Relaxed point defects in Hf2Ta2C3 (C2/m)

Each is one defect in a periodic cell, named by the atoms that it adds and removes. Nearby atoms may have rearranged, and its site needn't be the most stable one. Unless it was free, the lattice is the bulk crystal's, which may come from another functional.

One interstitial He atom (C27HeHf18Ta18), relaxed in r2SCAN with the lattice free:
64
Lattice="0 9.6923 0 6.7028 -4.8461 -5.3554 -9.5423 0 -5.3156" pbc="T T T"
C -0.481 -3.242 -9.332
C -0.486 0 -9.342
C -0.481 3.242 -9.332
Ta -1.831 -1.61 -8.785
Ta -1.831 1.61 -8.785
Ta -1.835 4.846 -8.777
He 1.158 4.846 -7.909
Ta -5.175 -1.624 -7.251
Ta -5.175 1.624 -7.251
Ta 0.191 -3.144 -7.224
Ta 0.229 0 -7.249
Ta 0.191 3.144 -7.224
Ta -5.181 4.846 -7.234
C -1.136 -1.598 -6.672
C -6.514 0 -6.691
C -1.136 1.598 -6.672
C -6.519 3.231 -6.672
C -1.085 4.846 -6.701
C -6.519 6.462 -6.672
Hf 2.752 -1.618 -6.085
Hf -2.656 0 -6.077
Hf -8.081 1.619 -6.07
Hf 2.752 1.618 -6.085
Hf -2.678 3.226 -6.06
Hf -8.078 4.846 -6.063
Hf -2.678 6.467 -6.06
Hf -8.081 8.073 -6.07
Hf 2.817 4.846 -6.029
C 1.272 0 -5.356
C 1.273 3.236 -5.351
C 1.273 6.457 -5.351
C -4.142 1.621 -5.341
C -4.146 4.846 -5.331
C -4.142 8.072 -5.341
Hf -5.624 0 -4.686
Hf 5.212 -3.225 -4.62
Hf -0.204 -1.615 -4.6
Hf 5.202 0 -4.627
Hf -0.204 1.615 -4.6
Hf -5.63 3.228 -4.597
Hf 5.212 3.225 -4.62
Hf -0.208 4.846 -4.617
Hf -5.63 6.464 -4.597
C 3.645 -1.616 -4.013
C -1.765 0 -3.993
C 3.645 1.616 -4.013
C -1.763 3.229 -3.996
C 3.651 4.846 -4.007
C -1.763 6.463 -3.996
Ta 2.302 0 -3.451
Ta -3.101 1.608 -3.433
Ta 2.301 3.222 -3.437
Ta -3.1 4.846 -3.431
Ta 2.301 6.47 -3.437
Ta -3.101 8.084 -3.433
Ta -1.033 0 -1.908
Ta -1.048 3.23 -1.909
Ta -1.048 6.462 -1.909
C -2.382 1.616 -1.342
C -2.393 4.846 -1.346
C -2.382 8.076 -1.342
C -0.013 0 -0.007
C -0.016 3.233 -0.009
C -0.016 6.459 -0.009

One interstitial F atom (C30FHf20Ta20), relaxed in r2SCAN with the lattice free:
71
Lattice="-4.1264 -8.0833 -5.339 4.1264 -8.0833 5.339 -10.8213 0 0.0214" pbc="T T T"
C -4.129 -8.096 -5.324
Hf -10.998 -8.105 -4.6
C -12.553 -9.727 -3.985
C -7.146 -8.098 -3.977
C -12.576 -6.487 -3.973
Ta -3.028 -8.165 -3.465
Ta -8.507 -9.727 -3.433
Ta -8.499 -6.487 -3.423
F -4.766 -6.487 -2.666
Ta -11.85 -12.946 -1.907
Ta -6.447 -11.346 -1.895
Ta -11.845 -9.727 -1.878
Ta -6.503 -8.165 -1.868
Ta -11.853 -6.487 -1.887
Ta -6.503 -4.809 -1.868
Ta -11.845 -3.247 -1.878
C -2.386 -8.098 -1.355
C -2.386 -4.876 -1.355
C -7.786 -12.951 -1.326
C -2.371 -11.338 -1.35
C -7.8 -9.727 -1.326
C -7.777 -6.487 -1.338
C -7.8 -3.247 -1.326
Hf -9.34 -14.57 -0.713
Hf -3.932 -12.951 -0.736
Hf -9.347 -11.332 -0.731
Hf -3.924 -9.722 -0.718
Hf -9.354 -8.105 -0.711
Hf -9.354 -4.869 -0.711
Hf -3.924 -3.252 -0.718
Hf -9.347 -1.642 -0.731
Hf -3.883 -6.487 -0.605
C -5.399 -14.57 0.011
C -0.002 -12.961 0.015
C -5.407 -11.338 0.005
C 0.002 -9.72 0.002
C -5.403 -8.096 -0.009
C -0.006 -6.487 -0.004
C -5.403 -4.878 -0.009
C 0.002 -3.254 0.002
C -5.407 -1.636 0.005
Hf -1.522 -14.57 0.612
Hf -6.872 -12.952 0.739
Hf -1.481 -11.335 0.725
Hf -1.473 -8.106 0.743
Hf -6.887 -6.487 0.741
Hf -1.473 -4.868 0.743
Hf -1.481 -1.639 0.725
Hf -6.879 -9.725 0.759
Hf -6.879 -3.249 0.759
C -3.02 -12.959 1.362
C -8.427 -11.33 1.354
C -3.034 -9.72 1.357
C -8.441 -8.106 1.355
C -3.013 -6.487 1.394
C -8.441 -4.868 1.355
C -3.034 -3.254 1.357
Ta 1.098 -12.892 1.875
Ta -4.381 -11.33 1.906
Ta 1.042 -9.711 1.902
Ta -4.376 -8.111 1.935
Ta 1.038 -6.487 1.893
Ta -4.376 -4.863 1.935
Ta 1.042 -3.263 1.902
Ta -2.32 -9.711 3.444
Ta -7.724 -8.111 3.432
Ta -2.317 -6.487 3.453
C 1.755 -9.72 3.989
C -3.659 -8.106 4.013
C 1.734 -6.487 3.952
Hf 0.194 -8.106 4.603

One interstitial N atom (C30Hf20NTa20), relaxed in r2SCAN with the lattice free:
71
Lattice="-4.1278 -8.0572 -5.3683 4.1278 -8.0572 5.3683 -10.7546 0 -0.0327" pbc="T T T"
Hf -10.993 -8.087 -4.645
C -12.526 -9.699 -4.022
C -7.144 -8.077 -4.026
C -12.561 -6.471 -4.015
Ta -8.491 -6.471 -3.459
Ta -8.472 -9.68 -3.44
Ta -3.187 -8.029 -3.398
N -4.749 -6.471 -2.682
Ta -11.789 -12.917 -1.964
Ta -11.78 -9.68 -1.957
Ta -6.31 -8.029 -1.967
Ta -6.31 -4.914 -1.967
Ta -11.78 -3.263 -1.957
Ta -6.399 -11.295 -1.925
Ta -11.761 -6.471 -1.938
C -7.742 -12.915 -1.351
C -2.359 -11.304 -1.358
C -7.725 -9.699 -1.375
C -7.691 -6.471 -1.383
C -7.725 -3.244 -1.375
C -2.353 -8.077 -1.339
C -2.353 -4.866 -1.339
Hf -9.259 -8.087 -0.752
Hf -9.259 -4.856 -0.752
Hf -9.284 -14.529 -0.739
Hf -3.914 -12.918 -0.74
Hf -9.283 -11.312 -0.72
Hf -3.894 -9.709 -0.699
Hf -3.879 -6.471 -0.678
Hf -3.894 -3.233 -0.699
Hf -9.283 -1.631 -0.72
C -5.383 -14.529 0.004
C -0.008 -12.921 -0.001
C -5.377 -11.309 0.002
C -10.747 -9.691 -0.031
C -5.361 -8.079 0.005
C -10.741 -6.471 -0.033
C -5.361 -4.863 0.005
C -10.747 -3.252 -0.031
C -5.377 -1.634 0.002
C -0.008 -0.022 -0.001
Hf -1.49 -14.529 0.682
Hf -6.865 -12.913 0.723
Hf -1.475 -11.291 0.703
Hf -6.841 -9.688 0.691
Hf -1.455 -8.082 0.743
Hf -6.84 -6.471 0.71
Hf -1.455 -4.86 0.743
Hf -6.841 -3.254 0.691
Hf -1.475 -1.652 0.703
C -3.016 -12.923 1.342
C -8.399 -11.301 1.346
C -8.382 -8.085 1.322
C -8.382 -4.858 1.322
C -3.01 -9.696 1.362
C -2.992 -6.471 1.402
C -3.01 -3.247 1.362
Ta -4.344 -11.32 1.928
Ta 1.03 -9.705 1.929
Ta -4.335 -8.083 1.935
Ta 1.027 -6.471 1.908
Ta -4.335 -4.86 1.935
Ta 1.03 -3.238 1.929
Ta 0.941 -12.971 1.97
Ta -2.272 -9.705 3.443
Ta -7.661 -8.083 3.404
Ta -2.268 -6.471 3.464
C 1.769 -9.696 4.01
C -3.614 -8.085 4.017
C 1.75 -6.471 3.97
Hf 0.214 -8.082 4.629

One interstitial P atom (C30Hf20PTa20), relaxed in r2SCAN with the lattice free:
71
Lattice="-4.1457 -8.0695 -5.3956 4.1456 -8.0695 5.3956 -10.819 0 -0.0191" pbc="T T T"
C -4.157 -8.071 -5.382
Hf -11.134 -8.071 -4.871
C -12.63 -9.683 -4.069
C -12.63 -6.459 -4.069
C -7.184 -8.071 -4.032
Ta -8.531 -9.667 -3.477
Ta -3.15 -8.071 -3.476
Ta -8.531 -6.475 -3.477
P -10.194 -8.071 -2.706
Ta -11.862 -12.893 -1.936
Ta -6.448 -11.289 -1.936
Ta -11.857 -9.667 -1.936
Ta -6.42 -8.071 -1.917
Ta -11.857 -6.475 -1.936
Ta -6.448 -4.853 -1.936
Ta -11.862 -3.249 -1.936
C -7.796 -12.904 -1.378
C -2.4 -11.32 -1.361
C -2.385 -8.071 -1.361
C -2.4 -4.822 -1.361
C -7.796 -3.238 -1.378
C -7.759 -9.683 -1.343
C -7.759 -6.459 -1.343
Hf -9.371 -14.514 -0.771
Hf -9.371 -1.628 -0.771
Hf -3.938 -12.918 -0.712
Hf -9.336 -11.302 -0.706
Hf -3.931 -9.691 -0.727
Hf -3.931 -6.451 -0.727
Hf -9.336 -4.84 -0.706
Hf -3.938 -3.224 -0.712
Hf -9.255 -8.071 -0.541
C -5.419 -14.526 -0.049
C -0.009 -12.905 0.011
C -5.414 -11.306 -0.009
C -5.413 -8.071 -0.011
C -5.414 -4.836 -0.009
C -0.009 -3.237 0.012
C -5.419 -1.616 -0.049
C -0.005 -9.685 0.051
C -0.005 -6.457 0.051
Hf -1.493 -14.521 0.729
Hf -6.907 -12.909 0.69
Hf -1.486 -11.293 0.715
Hf -1.49 -8.071 0.742
Hf -1.486 -4.848 0.715
Hf -6.907 -3.233 0.69
Hf -1.493 -1.621 0.729
Hf -6.872 -9.698 0.754
Hf -6.872 -6.444 0.754
C -3.043 -9.69 1.343
C -3.043 -6.452 1.343
C -3.023 -12.891 1.363
C -8.447 -11.307 1.362
C -8.447 -4.835 1.362
C -3.023 -3.251 1.363
C -8.408 -8.071 1.452
Ta 1.025 -12.923 1.939
Ta -4.381 -11.318 1.919
Ta -4.389 -8.071 1.889
Ta -4.381 -4.824 1.919
Ta 1.025 -3.219 1.939
Ta 1.04 -9.697 1.977
Ta 1.04 -6.444 1.977
Ta -2.318 -9.697 3.421
Ta -2.318 -6.444 3.421
Ta -7.708 -8.071 3.49
C -3.689 -8.071 3.927
C 1.765 -9.69 4.055
C 1.765 -6.452 4.055
Hf 0.212 -8.071 4.656

One interstitial H atom (C30HHf20Ta20), relaxed in r2SCAN with the lattice free:
71
Lattice="-4.1229 -8.0642 -5.3184 4.1229 -8.0642 5.3184 -10.8222 0 0.0291" pbc="T T T"
C -4.121 -8.087 -5.299
Hf -11.013 -8.091 -4.541
C -12.556 -9.712 -3.933
C -7.159 -8.088 -3.943
C -12.566 -6.475 -3.927
Ta -8.5 -9.702 -3.382
Ta -3.092 -8.082 -3.39
Ta -8.502 -6.475 -3.381
H -4.253 -6.475 -2.871
Ta -6.441 -11.314 -1.862
Ta -6.451 -8.095 -1.856
Ta -6.451 -4.855 -1.856
Ta -11.853 -12.923 -1.845
Ta -11.857 -9.697 -1.846
Ta -11.837 -6.475 -1.841
Ta -11.857 -3.254 -1.846
C -7.784 -12.926 -1.298
C -2.374 -11.312 -1.311
C -7.788 -9.701 -1.296
C -2.369 -8.083 -1.307
C -7.786 -6.475 -1.296
C -2.369 -4.868 -1.307
C -7.788 -3.25 -1.296
Hf -9.338 -14.539 -0.694
Hf -3.931 -12.926 -0.7
Hf -9.34 -11.315 -0.677
Hf -3.934 -9.701 -0.7
Hf -9.345 -8.088 -0.681
Hf -3.925 -6.475 -0.69
Hf -9.345 -4.863 -0.681
Hf -3.934 -3.25 -0.7
Hf -9.34 -1.636 -0.677
C -5.412 -14.539 0.04
C 0.002 -12.928 0.02
C -5.409 -11.313 0.039
C 0.002 -9.702 0.025
C -5.41 -8.087 0.04
C 0.003 -6.475 0.03
C -5.41 -4.863 0.04
C 0.002 -3.248 0.025
C -5.409 -1.637 0.039
Hf -1.481 -14.539 0.757
Hf -6.89 -12.923 0.777
Hf -1.477 -11.313 0.765
Hf -6.889 -9.701 0.777
Hf -1.474 -8.089 0.766
Hf -6.886 -6.475 0.779
Hf -1.474 -4.861 0.766
Hf -6.889 -3.25 0.777
Hf -1.477 -1.638 0.765
C -3.036 -12.927 1.376
C -8.433 -11.303 1.386
C -3.034 -9.701 1.374
C -8.446 -8.089 1.393
C -3.032 -6.475 1.379
C -8.446 -4.862 1.393
C -3.034 -3.25 1.374
Ta 1.03 -12.933 1.928
Ta -4.377 -11.313 1.937
Ta 1.036 -9.707 1.923
Ta -4.375 -8.09 1.938
Ta 1.038 -6.475 1.925
Ta -4.375 -4.861 1.938
Ta 1.036 -3.243 1.923
Ta -2.318 -9.701 3.457
Ta -7.73 -8.091 3.474
Ta -2.316 -6.475 3.458
C 1.749 -9.702 4.008
C -3.661 -8.089 4.02
C 1.747 -6.475 4.004
Hf 0.192 -8.089 4.618
